Relaxed structures: I4/mcm CuAl2(101) on Fddd RuGa2(111)

1 cell of CuAl2(101) on 1 of RuGa2(111), with [11-1] along [1-10]; the film is strained by +1.5% and −3.2% in the plane and +1.1% along its normal. The learned potential PET-MAD placed the film on the substrate, for up to three pairs of terminations. DFT then relaxed up to 6 Å on each side of the interface, with the rest of the substrate held and the rest of the film rigid, and the same atoms of each slab alone.

The interface (14 Al, 7 Cu, 24 Ga and 12 Ru atoms), relaxed in r2SCAN+rVV10:
57
Lattice="4.7109 0 0 1.1793 4.7906 0 0 0 48" pbc="T T F"
Ga 2.379 3.112 6.787
Ga 3.855 0.529 7.381
Ru 4.729 2.869 7.817
Ru 2.384 4.737 8.856
Ga 2.394 2.149 9.101
Ga 4.727 4.219 9.936
Ga 4.764 1.66 10.291
Ga 2.394 3.616 11.209
Ru 2.382 1.074 11.549
Ru 4.724 3.034 12.438
Ga 4.705 0.498 12.737
Ga 2.35 2.459 13.66
Ga 3.563 4.7 13.986
Ga 4.739 1.871 14.909
Ru 1.189 4.125 15.208
Ru 2.365 1.295 16.131
Ga 3.526 3.55 16.43
Ga 4.702 0.72 17.353
Ga 1.204 2.962 17.679
Ga 2.381 0.132 18.602
Ru 3.541 2.386 18.901
Ru 1.186 4.347 19.824
Ga 1.167 1.811 20.122
Ga 3.523 3.772 21.046
Ga 3.557 1.223 21.372
Ga 1.201 3.183 22.295
Ru 1.183 0.648 22.593
Ru 3.532 2.604 23.522
Ga 3.516 0.07 23.807
Ga 1.169 2.049 24.724
Ga 2.378 4.299 25.042
Ga 3.568 1.441 25.982
Ru 4.708 3.695 26.259
Ru 1.151 0.865 27.263
Ga 2.317 3.131 27.44
Ga 3.503 0.252 28.378
Al 4.755 2.504 29.063
Al 2.29 4.558 29.606
Cu 2.377 2.026 29.7
Al 3.538 0.33 31.217
Cu 1.194 1.064 31.621
Al 2.447 3.212 31.96
Al 4.707 2.634 33.166
Cu 0.021 0.068 33.456
Al 2.38 0.781 33.839
Al 2.426 3.224 35.002
Cu 4.785 3.946 35.361
Al 4.842 1.383 35.666
Al 2.408 0.716 36.94
Cu 3.628 2.956 37.218
Al 1.279 3.664 37.611
Al 4.851 1.337 38.725
Cu 2.485 1.985 39.116
Al 3.677 4.201 39.459
Al 1.275 3.467 40.76
Cu 1.254 0.96 41.042
Al 3.638 1.272 41.247

The slab of Fddd RuGa2(111) alone (24 Ga and 12 Ru atoms), relaxed in r2SCAN+rVV10:
36
Lattice="4.7109 0 0 1.1793 4.7906 0 0 0 34.56" pbc="T T F"
Ga 2.379 3.112 6.551
Ga 3.855 0.529 7.145
Ru 4.729 2.869 7.581
Ru 2.384 4.737 8.62
Ga 2.394 2.149 8.865
Ga 4.727 4.219 9.7
Ga 4.764 1.66 10.055
Ga 2.394 3.616 10.973
Ru 2.382 1.074 11.313
Ru 4.724 3.034 12.202
Ga 4.705 0.498 12.501
Ga 2.35 2.459 13.424
Ga 3.563 4.7 13.75
Ga 4.739 1.871 14.673
Ru 1.189 4.125 14.972
Ru 2.365 1.295 15.895
Ga 3.526 3.55 16.194
Ga 4.702 0.72 17.117
Ga 1.204 2.962 17.443
Ga 2.381 0.132 18.366
Ru 3.541 2.386 18.665
Ru 1.186 4.347 19.588
Ga 1.167 1.811 19.886
Ga 3.523 3.772 20.809
Ga 3.557 1.223 21.136
Ga 1.201 3.183 22.059
Ru 1.183 0.648 22.357
Ru 3.54 2.618 23.259
Ga 3.522 0.082 23.59
Ga 1.154 2.027 24.495
Ga 2.383 4.248 24.858
Ga 3.531 1.565 25.705
Ru 4.733 3.755 25.969
Ru 1.204 0.844 26.971
Ga 2.093 3.175 27.42
Ga 3.561 0.575 28.003

The strained slab of I4/mcm CuAl2(101) alone (14 Al and 7 Cu atoms), relaxed in r2SCAN+rVV10:
21
Lattice="4.7109 0 0 1.1793 4.7906 0 0 0 25.6" pbc="T T F"
Al 2.695 4.447 6.885
Cu 2.383 1.995 7.136
Al 4.739 2.658 7.571
Al 3.551 0.333 8.701
Cu 1.186 1.014 9.069
Al 2.378 3.246 9.367
Al 4.67 2.606 10.585
Cu 4.714 0.033 10.941
Al 2.361 0.74 11.28
Al 2.398 3.173 12.453
Cu 4.756 3.895 12.812
Al 4.813 1.333 13.118
Al 2.379 0.666 14.391
Cu 3.599 2.906 14.67
Al 1.25 3.614 15.063
Al 4.822 1.286 16.177
Cu 2.456 1.934 16.567
Al 3.648 4.151 16.911
Al 1.246 3.417 18.211
Cu 1.225 0.91 18.493
Al 3.609 1.222 18.698
